Relaxed structures from a DFT study of B in place of Al paired with Sc in place of Al at the 180° domain wall on (21-30) in wurtzite AlN

They can include metastable forms and reference structures, such as a clean host or a free molecule. Learned potentials proposed many of the starting structures, and made any amorphous part.

The defect with the wall at one place (Al106BN108Sc), relaxed in r2SCAN+rVV10:
216
Lattice="9.9454 0 0 0 8.2116 0 -0.0002 2.931 27.5021" pbc="T T T"
N 2.642 0.244 0.368
N 7.615 0.243 0.366
Al 4.557 0.256 0.375
Al 9.53 0.257 0.37
N 0.154 1.989 0.708
Al 2.07 1.975 0.712
N 5.127 1.988 0.71
Al 7.043 1.974 0.712
N 2.637 5.53 1.392
Al 4.558 5.533 1.401
N 7.61 5.529 1.391
Al 9.531 5.533 1.398
N 0.168 7.284 1.702
Al 2.055 7.277 1.697
N 5.14 7.283 1.707
Al 7.027 7.276 1.696
N 2.651 2.592 2.385
Al 4.542 2.591 2.381
N 7.623 2.592 2.385
Al 9.514 2.591 2.379
N 0.165 4.345 2.723
Al 2.057 4.35 2.719
N 5.137 4.345 2.726
Al 7.029 4.35 2.718
N 2.646 7.87 3.397
Al 4.543 7.872 3.403
N 7.618 7.869 3.396
Al 9.515 7.872 3.398
N 0.159 1.419 3.738
Al 2.058 1.416 3.741
N 5.132 1.419 3.741
Al 7.03 1.416 3.74
N 2.646 4.932 4.418
Al 4.542 4.933 4.421
N 7.618 4.933 4.417
Al 9.515 4.933 4.418
N 0.159 6.694 4.745
Al 2.059 6.694 4.751
N 5.131 6.694 4.754
Al 7.03 6.694 4.75
N 2.645 2.002 5.435
Al 4.543 2.002 5.436
N 7.617 2.002 5.434
Al 9.516 2.003 5.433
N 0.159 3.762 5.772
Al 2.057 3.762 5.775
N 5.131 3.762 5.777
Al 7.03 3.762 5.774
N 2.646 7.279 6.447
Al 4.543 7.279 6.45
N 7.615 7.28 6.446
Al 9.513 7.282 6.436
N 0.158 0.825 6.785
Al 2.057 0.826 6.789
N 5.13 0.828 6.791
Al 7.028 0.827 6.789
N 2.642 4.348 7.473
Al 4.541 4.347 7.471
N 7.618 4.347 7.468
Al 9.517 4.349 7.466
N 0.156 6.116 7.786
Al 2.054 6.111 7.806
N 5.131 6.108 7.808
Al 7.029 6.108 7.804
N 2.644 1.409 8.485
Al 4.542 1.411 8.486
N 7.615 1.411 8.484
Al 9.513 1.407 8.479
N 0.156 3.158 8.812
Al 2.054 3.168 8.824
N 5.131 3.171 8.824
Al 7.027 3.172 8.821
N 2.649 6.702 9.5
Al 4.541 6.698 9.501
N 7.611 6.694 9.501
Al 9.513 6.701 9.48
Al 2.053 8.457 9.848
N 5.133 8.455 9.848
Al 7.031 8.456 9.845
N 0.152 8.467 9.857
N 2.652 3.742 10.52
Al 4.542 3.747 10.521
N 7.609 3.761 10.517
Al 9.51 3.755 10.496
N 0.199 5.485 10.74
Al 2.074 5.503 10.835
N 5.097 5.516 10.863
Al 7.002 5.519 10.852
N 2.648 9.047 11.541
Al 4.542 9.042 11.542
N 7.613 9.044 11.545
Al 9.516 9.089 11.556
Al 2.052 2.598 11.89
N 5.133 2.589 11.888
Al 7.03 2.594 11.881
N 0.151 2.656 11.919
N 7.53 6.101 12.549
N 2.565 6.067 12.591
Al 4.523 6.083 12.574
Sc 9.598 6.071 12.629
Al 2.081 7.884 12.908
N 5.095 7.856 12.901
Al 6.999 7.863 12.89
N 0.207 7.999 12.924
N 2.643 3.158 13.595
Al 4.543 3.158 13.592
N 7.627 3.167 13.58
Al 9.513 3.147 13.68
N 5.151 4.912 13.931
Al 7.048 4.923 13.928
Al 2.033 4.891 14.025
N 0.141 4.868 14.273
N 2.656 8.415 14.626
Al 4.548 8.43 14.621
N 7.631 8.443 14.578
Al 9.51 8.4 14.631
Al 2.072 1.953 14.917
N 5.129 1.97 14.91
Al 7.047 1.975 14.895
N 0.153 1.922 14.956
N 7.804 5.548 15.545
N 2.706 5.527 15.613
Al 4.578 5.538 15.596
B 9.468 5.496 15.623
N 0.077 7.039 15.898
Al 2.019 7.192 15.912
N 5.203 7.245 15.917
Al 7.12 7.246 15.916
N 2.178 2.599 16.677
Al 5.246 2.593 16.681
N 7.163 2.607 16.663
Al 0.263 2.655 16.665
N 9.658 4.449 16.904
Al 2.768 4.314 17.025
N 4.685 4.318 17.019
Al 7.764 4.345 16.983
Al 0.208 7.842 17.663
N 2.129 7.867 17.662
Al 5.264 7.868 17.688
N 7.183 7.881 17.689
Al 2.751 9.604 17.981
N 4.647 9.607 17.995
Al 7.744 9.635 17.988
N 9.626 9.637 17.974
Al 0.277 4.966 18.632
N 2.167 4.942 18.68
Al 5.259 4.936 18.676
N 7.149 4.945 18.661
Al 2.752 6.701 18.997
N 4.65 6.692 19.008
Al 7.736 6.696 19.02
N 9.619 6.697 19.029
Al 0.278 10.212 19.678
N 2.174 10.21 19.683
Al 5.242 10.212 19.69
N 7.141 10.217 19.685
Al 2.757 3.76 20.026
N 4.657 3.761 20.027
Al 7.734 3.764 20.016
N 9.633 3.768 19.988
Al 0.276 7.285 20.709
N 2.172 7.281 20.701
Al 5.24 7.28 20.707
N 7.136 7.282 20.709
Al 2.757 9.041 21.041
N 4.655 9.04 21.044
Al 7.727 9.043 21.039
N 9.627 9.046 21.037
Al 0.269 4.349 21.7
N 2.166 4.346 21.715
Al 5.245 4.346 21.719
N 7.144 4.349 21.711
Al 2.756 6.106 22.055
N 4.654 6.104 22.058
Al 7.729 6.108 22.058
N 9.628 6.107 22.055
Al 0.268 9.629 22.734
N 2.167 9.627 22.736
Al 5.242 9.626 22.739
N 7.141 9.627 22.736
Al 2.756 3.176 23.069
N 4.654 3.176 23.073
Al 7.73 3.177 23.066
N 9.627 3.18 23.062
Al 0.269 6.693 23.749
N 2.167 6.69 23.75
Al 5.241 6.693 23.751
N 7.14 6.691 23.752
Al 2.756 8.449 24.087
Al 7.729 8.45 24.086
N 4.654 8.451 24.093
N 9.627 8.452 24.088
Al 0.27 3.761 24.765
N 2.162 3.764 24.763
Al 5.243 3.76 24.771
N 7.135 3.764 24.761
Al 2.757 5.518 25.109
N 4.649 5.516 25.105
Al 7.73 5.518 25.11
N 9.621 5.517 25.103
Al 0.272 9.045 25.79
N 2.159 9.038 25.782
Al 5.244 9.045 25.792
N 7.131 9.038 25.782
Al 2.741 10.788 26.089
N 4.662 10.791 26.098
Al 7.714 10.788 26.087
N 9.634 10.792 26.092
Al 0.256 6.135 26.776
N 2.172 6.121 26.78
Al 5.229 6.134 26.779
N 7.144 6.12 26.78
Al 2.742 7.853 27.115
N 4.657 7.866 27.121
Al 7.715 7.853 27.114
N 9.63 7.866 27.119

The defect with the wall at one place (Al106BN108Sc), relaxed in r2SCAN+rVV10:
216
Lattice="9.9454 0 0 0 8.2116 0 -0.0002 2.931 27.5021" pbc="T T T"
N 2.64 0.243 0.367
N 7.613 0.243 0.369
Al 4.555 0.254 0.374
Al 9.528 0.255 0.372
N 0.153 1.987 0.709
Al 2.069 1.974 0.711
N 5.125 1.986 0.71
Al 7.041 1.974 0.713
N 2.637 5.529 1.392
Al 4.557 5.532 1.4
N 7.609 5.529 1.392
Al 9.53 5.532 1.399
N 0.167 7.282 1.703
Al 2.054 7.276 1.697
N 5.14 7.282 1.706
Al 7.027 7.276 1.697
N 2.651 2.592 2.384
Al 4.542 2.591 2.381
N 7.623 2.592 2.385
Al 9.514 2.591 2.379
N 0.165 4.344 2.724
Al 2.057 4.349 2.719
N 5.138 4.344 2.726
Al 7.03 4.349 2.719
N 2.647 7.87 3.396
Al 4.544 7.871 3.402
N 7.619 7.869 3.397
Al 9.516 7.872 3.398
N 0.161 1.419 3.738
Al 2.059 1.416 3.74
N 5.134 1.419 3.74
Al 7.032 1.416 3.741
N 2.648 4.933 4.417
Al 4.545 4.933 4.42
N 7.62 4.933 4.417
Al 9.518 4.934 4.418
N 0.162 6.695 4.745
Al 2.061 6.695 4.75
N 5.134 6.694 4.753
Al 7.033 6.695 4.751
N 2.648 2.003 5.434
Al 4.546 2.003 5.434
N 7.621 2.003 5.434
Al 9.519 2.003 5.432
N 0.162 3.762 5.771
Al 2.06 3.763 5.774
N 5.134 3.763 5.776
Al 7.033 3.763 5.774
N 2.65 7.281 6.446
Al 4.548 7.28 6.449
N 7.619 7.281 6.447
Al 9.517 7.283 6.435
N 0.163 0.826 6.784
Al 2.061 0.828 6.788
N 5.135 0.829 6.79
Al 7.032 0.829 6.789
N 2.647 4.349 7.471
Al 4.546 4.349 7.47
N 7.623 4.349 7.469
Al 9.522 4.35 7.465
N 0.161 6.117 7.784
Al 2.059 6.112 7.803
N 5.137 6.109 7.807
Al 7.034 6.109 7.805
N 2.65 1.413 8.482
Al 4.548 1.414 8.484
N 7.622 1.413 8.484
Al 9.519 1.409 8.477
N 0.162 3.16 8.81
Al 2.061 3.171 8.823
N 5.137 3.174 8.823
Al 7.034 3.174 8.823
N 2.657 6.705 9.496
Al 4.549 6.7 9.499
N 7.618 6.694 9.504
Al 9.52 6.702 9.478
Al 2.061 8.46 9.844
N 5.141 8.458 9.844
Al 7.038 8.457 9.845
N 0.159 8.468 9.854
N 2.66 3.747 10.517
Al 4.551 3.752 10.52
N 7.617 3.763 10.52
Al 9.517 3.759 10.494
N 0.208 5.488 10.739
Al 2.083 5.509 10.831
N 5.107 5.52 10.862
Al 7.01 5.521 10.858
Al 4.55 9.046 11.536
N 7.622 9.044 11.544
N 2.657 9.052 11.534
Al 9.523 9.092 11.551
Al 2.062 2.6 11.887
N 5.142 2.59 11.884
Al 7.04 2.594 11.887
N 0.16 2.655 11.912
N 2.58 6.082 12.584
Al 4.54 6.09 12.574
N 7.537 6.103 12.562
Sc 9.605 6.085 12.624
Al 2.091 7.899 12.905
N 5.106 7.866 12.896
Al 7.009 7.871 12.896
N 0.218 8.014 12.924
N 2.65 3.158 13.59
Al 4.555 3.164 13.582
N 7.63 3.157 13.588
Al 9.524 3.148 13.664
N 5.155 4.919 13.931
Al 7.066 4.92 13.942
Al 2.053 4.899 13.994
N 0.15 4.873 14.245
N 2.666 8.43 14.621
Al 4.561 8.428 14.615
N 7.635 8.445 14.586
Al 9.52 8.406 14.63
N 5.14 1.981 14.933
Al 7.03 1.982 14.942
N 0.18 1.938 14.981
Al 2.065 1.974 14.952
N 2.711 5.511 15.628
Al 4.573 5.515 15.624
N 7.844 5.501 15.61
B 9.504 5.471 15.648
N 0.089 7.047 15.888
Al 2.034 7.209 15.898
N 5.205 7.238 15.905
Al 7.138 7.232 15.917
N 2.635 2.625 16.608
Al 4.564 2.623 16.6
N 7.626 2.598 16.599
Al 9.53 2.657 16.59
N 0.081 4.473 16.843
N 5.198 4.339 16.921
Al 7.124 4.345 16.93
Al 2.026 4.355 16.909
Al 0.214 7.835 17.659
N 2.129 7.859 17.655
Al 5.258 7.869 17.674
N 7.172 7.867 17.691
Al 2.727 9.585 18.012
N 4.649 9.591 18.01
Al 7.731 9.6 18.026
N 9.645 9.609 18
N 2.135 4.936 18.688
Al 5.249 4.941 18.699
N 7.165 4.947 18.713
Al 0.212 4.968 18.681
Al 2.742 6.681 18.986
N 4.638 6.687 18.999
Al 7.731 6.692 19.027
N 9.606 6.705 19.034
Al 0.272 10.205 19.68
N 2.161 10.208 19.688
Al 5.235 10.208 19.679
N 7.129 10.213 19.692
Al 2.744 3.76 20.008
N 4.641 3.756 20.015
Al 7.728 3.755 20.03
N 9.617 3.752 20.009
Al 0.27 7.286 20.713
N 2.166 7.278 20.695
Al 5.229 7.279 20.703
N 7.126 7.282 20.714
Al 2.751 9.036 21.043
N 4.648 9.039 21.043
Al 7.72 9.038 21.049
N 9.619 9.043 21.045
Al 0.265 4.343 21.711
N 2.161 4.341 21.711
Al 5.234 4.341 21.716
N 7.132 4.343 21.721
Al 2.748 6.102 22.051
N 4.646 6.101 22.054
Al 7.719 6.104 22.06
N 9.62 6.102 22.055
Al 0.262 9.625 22.739
N 2.161 9.623 22.736
Al 5.234 9.623 22.738
N 7.133 9.625 22.742
Al 2.749 3.173 23.067
N 4.646 3.172 23.072
Al 7.723 3.174 23.073
N 9.62 3.175 23.07
Al 0.263 6.689 23.75
N 2.161 6.687 23.747
Al 5.235 6.689 23.749
N 7.133 6.688 23.753
Al 2.751 8.445 24.087
N 4.648 8.447 24.092
Al 7.724 8.446 24.089
N 9.621 8.448 24.092
Al 0.265 3.758 24.769
N 2.157 3.761 24.762
Al 5.237 3.757 24.77
N 7.129 3.762 24.766
Al 2.753 5.515 25.108
N 4.644 5.514 25.104
Al 7.726 5.515 25.111
N 9.617 5.514 25.105
Al 0.268 9.042 25.791
N 2.155 9.035 25.782
Al 5.24 9.041 25.792
N 7.128 9.036 25.784
Al 2.738 10.786 26.088
N 4.658 10.788 26.097
Al 7.71 10.786 26.09
N 9.631 10.789 26.096
Al 0.254 6.133 26.777
N 2.169 6.119 26.779
Al 5.226 6.132 26.777
N 7.141 6.119 26.781
Al 2.74 7.851 27.115
N 4.654 7.863 27.121
Al 7.712 7.851 27.116
N 9.627 7.864 27.12
